Relaxed structures from a DFT study of these cases:
- pseudomorphic Cu on Ni(111)
- Cu (Fm-3m)

They can include metastable forms and reference structures, such as a clean host or a free molecule. Learned potentials proposed many of the starting structures, and made any amorphous part.

Whole layers (CuNi8, net moment 5.9 μB), relaxed in r2SCAN+rVV10 with the first 2 atoms held:
9
Lattice="2.4508 0 0 1.2254 2.1224 0 0 0 36" pbc="T T F"
Ni 1.225 0.708 2
Ni 2.451 1.415 4.001
Ni 0 0 6.002
Ni 1.226 0.707 8.008
Ni 2.451 1.415 10.01
Ni 1.225 2.122 12.011
Ni 1.225 0.707 14.007
Ni 2.45 1.414 16.001
Cu 1.225 2.121 18.05

Whole layers (CuNi8, net moment 5.9 μB), relaxed in r2SCAN+rVV10 with the first 2 atoms held:
9
Lattice="2.4508 0 0 1.2254 2.1224 0 0 0 36" pbc="T T F"
Ni 1.225 0.708 2
Ni 2.451 1.415 4.001
Ni 3.674 2.122 6.002
Ni 1.222 0.707 8.008
Ni 2.446 1.414 10.01
Ni 3.67 2.122 12.012
Ni 1.219 0.707 14.009
Ni 2.444 1.414 16.004
Cu 1.22 0.706 18.064

Whole layers (CuNi8, net moment 4.9 μB), relaxed in PBEsol with the first 2 atoms held:
9
Lattice="2.4489 0 0 1.2244 2.1208 0 0 0 35.9719" pbc="T T F"
Ni 1.224 0.707 1.998
Ni 2.449 1.414 3.998
Ni 0 0 5.993
Ni 1.224 0.707 7.993
Ni 2.449 1.414 9.993
Ni 0 0 11.992
Ni 1.224 0.707 13.988
Ni 2.449 1.414 15.982
Cu 0 0 18.023

Whole layers (CuNi8, net moment 4.9 μB), relaxed in rev-vdW-DF2 with the first 2 atoms held:
9
Lattice="2.473 0 0 1.2365 2.1416 0 0 0 36.3262" pbc="T T F"
Ni 1.236 0.714 2.018
Ni 2.473 1.428 4.037
Ni 0 0 6.052
Ni 1.236 0.714 8.072
Ni 2.473 1.428 10.092
Ni 0 0 12.112
Ni 1.236 0.714 14.128
Ni 2.473 1.428 16.142
Cu 0 0 18.212

Whole layers (CuNi8, net moment 5.3 μB), relaxed in RPBE with the first 2 atoms held:
9
Lattice="2.5128 0 0 1.2564 2.1761 0 0 0 36.9108" pbc="T T F"
Ni 1.256 0.725 2.051
Ni 2.513 1.451 4.102
Ni 0 0 6.148
Ni 1.256 0.725 8.201
Ni 2.513 1.451 10.254
Ni 0 0 12.305
Ni 1.256 0.725 14.354
Ni 2.513 1.451 16.397
Cu 0 0 18.502

Whole layers (Cu2Ni8, net moment 5.9 μB), relaxed in r2SCAN+rVV10 with the first 2 atoms held:
10
Lattice="2.4508 0 0 1.2254 2.1224 0 0 0 36" pbc="T T F"
Ni 1.225 0.708 2
Ni 2.451 1.415 4.001
Ni 0 0 6.001
Ni 1.225 0.708 8.008
Ni 2.451 1.416 10.01
Ni 2.451 0.001 12.012
Ni 1.225 0.709 14.01
Ni 2.451 1.417 16.002
Cu 2.451 0.002 18.057
Cu 1.225 0.709 20.137

Whole layers (Cu2Ni8, net moment 5.9 μB), relaxed in r2SCAN+rVV10 with the first 2 atoms held:
10
Lattice="2.4508 0 0 1.2254 2.1224 0 0 0 36" pbc="T T F"
Ni 1.225 0.708 2
Ni 2.451 1.415 4.001
Ni 0 0 6.002
Ni 1.225 0.708 8.008
Ni 2.451 1.416 10.01
Ni 2.451 0.001 12.012
Ni 1.225 0.709 14.011
Ni 2.451 1.416 16.002
Cu 2.451 0.001 18.062
Cu 2.45 1.416 20.147

Whole layers (Cu2Ni8, net moment 4.8 μB), relaxed in PBEsol with the first 2 atoms held:
10
Lattice="2.4489 0 0 1.2244 2.1208 0 0 0 35.9719" pbc="T T F"
Ni 1.224 0.707 1.998
Ni 2.449 1.414 3.998
Ni 1.224 2.119 5.992
Ni 1.224 0.704 7.992
Ni 2.449 1.41 9.993
Ni 1.224 2.116 11.992
Ni 1.224 0.702 13.991
Ni 2.449 1.408 15.986
Cu 1.225 2.115 18.037
Cu 1.225 0.701 20.123

Whole layers (Cu2Ni8, net moment 4.8 μB), relaxed in rev-vdW-DF2 with the first 2 atoms held:
10
Lattice="2.473 0 0 1.2365 2.1416 0 0 0 36.3262" pbc="T T F"
Ni 1.236 0.714 2.018
Ni 2.473 1.428 4.037
Ni 0 0 6.052
Ni 1.236 0.713 8.072
Ni 2.473 1.427 10.092
Ni 1.236 2.141 12.111
Ni 1.236 0.713 14.128
Ni 2.473 1.426 16.143
Cu 1.237 2.14 18.216
Cu 1.236 0.712 20.337

Whole layers (Cu2Ni8, net moment 5.2 μB), relaxed in RPBE with the first 2 atoms held:
10
Lattice="2.5128 0 0 1.2564 2.1761 0 0 0 36.9108" pbc="T T F"
Ni 1.256 0.725 2.051
Ni 2.513 1.451 4.102
Ni 0 0 6.148
Ni 1.256 0.725 8.201
Ni 2.513 1.451 10.253
Ni 0 0 12.303
Ni 1.256 0.725 14.352
Ni 2.513 1.451 16.397
Cu 1.256 2.176 18.507
Cu 1.256 0.725 20.661

Whole layers (Cu3Ni8, net moment 5.8 μB), relaxed in r2SCAN+rVV10 with the first 2 atoms held:
11
Lattice="2.4508 0 0 1.2254 2.1224 0 0 0 36" pbc="T T F"
Ni 1.225 0.708 2
Ni 2.451 1.415 4.001
Ni 2.451 0.003 6.001
Ni 1.227 0.714 8.007
Ni 2.453 1.425 10.009
Ni 2.453 0.013 12.01
Ni 1.228 0.722 14.008
Ni 2.454 1.432 16.002
Cu 2.455 0.02 18.058
Cu 1.23 0.73 20.143
Cu 2.456 1.438 22.224

Whole layers (Cu3Ni8, net moment 5.8 μB), relaxed in r2SCAN+rVV10 with the first 2 atoms held:
11
Lattice="2.4508 0 0 1.2254 2.1224 0 0 0 36" pbc="T T F"
Ni 1.225 0.708 2
Ni 2.451 1.415 4.001
Ni 2.451 0.002 6
Ni 1.226 0.711 8.005
Ni 2.452 1.42 10.006
Ni 2.453 0.006 12.007
Ni 1.228 0.715 14.004
Ni 2.454 1.424 15.998
Cu 2.455 0.012 18.055
Cu 1.23 0.721 20.143
Cu 2.456 0.015 22.23

Whole layers (Cu3Ni8, net moment 4.9 μB), relaxed in PBEsol with the first 2 atoms held:
11
Lattice="2.4489 0 0 1.2244 2.1208 0 0 0 35.9719" pbc="T T F"
Ni 1.224 0.707 1.998
Ni 2.449 1.414 3.998
Ni 2.449 0.003 5.993
Ni 1.226 0.713 7.994
Ni 2.451 1.423 9.995
Ni 2.451 0.012 11.994
Ni 1.227 0.722 13.992
Ni 2.453 1.431 15.988
Cu 2.453 0.022 18.042
Cu 1.23 0.733 20.13
Cu 2.455 1.442 22.215

Whole layers (Cu3Ni8, net moment 4.9 μB), relaxed in rev-vdW-DF2 with the first 2 atoms held:
11
Lattice="2.473 0 0 1.2365 2.1416 0 0 0 36.3262" pbc="T T F"
Ni 1.236 0.714 2.018
Ni 2.473 1.428 4.037
Ni 0 0 6.053
Ni 1.237 0.714 8.073
Ni 2.473 1.429 10.094
Ni 2.473 0.002 12.113
Ni 1.237 0.717 14.131
Ni 2.474 1.432 16.147
Cu 2.475 0.008 18.225
Cu 1.239 0.725 20.342
Cu 2.476 1.441 22.464

Whole layers (Cu3Ni8, net moment 5.3 μB), relaxed in RPBE with the first 2 atoms held:
11
Lattice="2.5128 0 0 1.2564 2.1761 0 0 0 36.9108" pbc="T T F"
Ni 1.256 0.725 2.051
Ni 2.513 1.451 4.102
Ni 2.513 0.003 6.148
Ni 1.258 0.732 8.202
Ni 2.515 1.46 10.255
Ni 2.515 0.012 12.307
Ni 1.259 0.74 14.357
Ni 2.516 1.467 16.403
Cu 2.517 0.018 18.519
Cu 1.26 0.744 20.675
Cu 2.517 1.47 22.832

Whole layers (CuNi8, net moment 5.9 μB), relaxed in r2SCAN+rVV10 with the first 2 atoms held:
9
Lattice="2.4508 0 0 1.2254 2.1224 0 0 0 36" pbc="T T F"
Ni 1.225 0.708 2
Ni 2.451 1.415 4.001
Ni 0 0 6.003
Ni 1.226 0.708 8.009
Ni 2.451 1.415 10.011
Ni 0 0 12.009
Ni 1.226 0.708 14.002
Cu 2.451 1.415 16.06
Ni 0.001 0 18.098

Whole layers (CuNi8, net moment 5.9 μB), relaxed in r2SCAN+rVV10 with the first 2 atoms held:
9
Lattice="2.4508 0 0 1.2254 2.1224 0 0 0 36" pbc="T T F"
Ni 1.225 0.708 2
Ni 2.451 1.415 4.001
Ni 0 0 6.002
Ni 1.225 0.707 8.008
Ni 2.45 1.415 10.009
Ni 2.45 0 12.01
Ni 1.225 0.707 13.999
Cu 2.45 1.415 16.069
Ni 1.225 0.707 18.129

Whole layers (CuNi8, net moment 4.6 μB), relaxed in PBEsol with the first 2 atoms held:
9
Lattice="2.4489 0 0 1.2244 2.1208 0 0 0 35.9719" pbc="T T F"
Ni 1.224 0.707 1.998
Ni 2.449 1.414 3.998
Ni 0 0 5.993
Ni 1.224 0.707 7.993
Ni 2.449 1.414 9.993
Ni 0 0 11.991
Ni 1.224 0.707 13.983
Cu 2.449 1.414 16.042
Ni 0 0 18.07

Whole layers (CuNi8, net moment 4.6 μB), relaxed in rev-vdW-DF2 with the first 2 atoms held:
9
Lattice="2.473 0 0 1.2365 2.1416 0 0 0 36.3262" pbc="T T F"
Ni 1.236 0.714 2.018
Ni 2.473 1.428 4.037
Ni 0 0 6.052
Ni 1.236 0.714 8.072
Ni 2.473 1.428 10.092
Ni 0 0 12.11
Ni 1.236 0.714 14.122
Cu 2.473 1.428 16.205
Ni 0 0 18.26

Whole layers (CuNi8, net moment 5 μB), relaxed in RPBE with the first 2 atoms held:
9
Lattice="2.5128 0 0 1.2564 2.1761 0 0 0 36.9108" pbc="T T F"
Ni 1.256 0.725 2.051
Ni 2.513 1.451 4.102
Ni 0 0 6.148
Ni 1.256 0.726 8.202
Ni 2.513 1.451 10.254
Ni 0 0 12.304
Ni 1.256 0.726 14.347
Cu 2.513 1.451 16.467
Ni 0 0 18.555
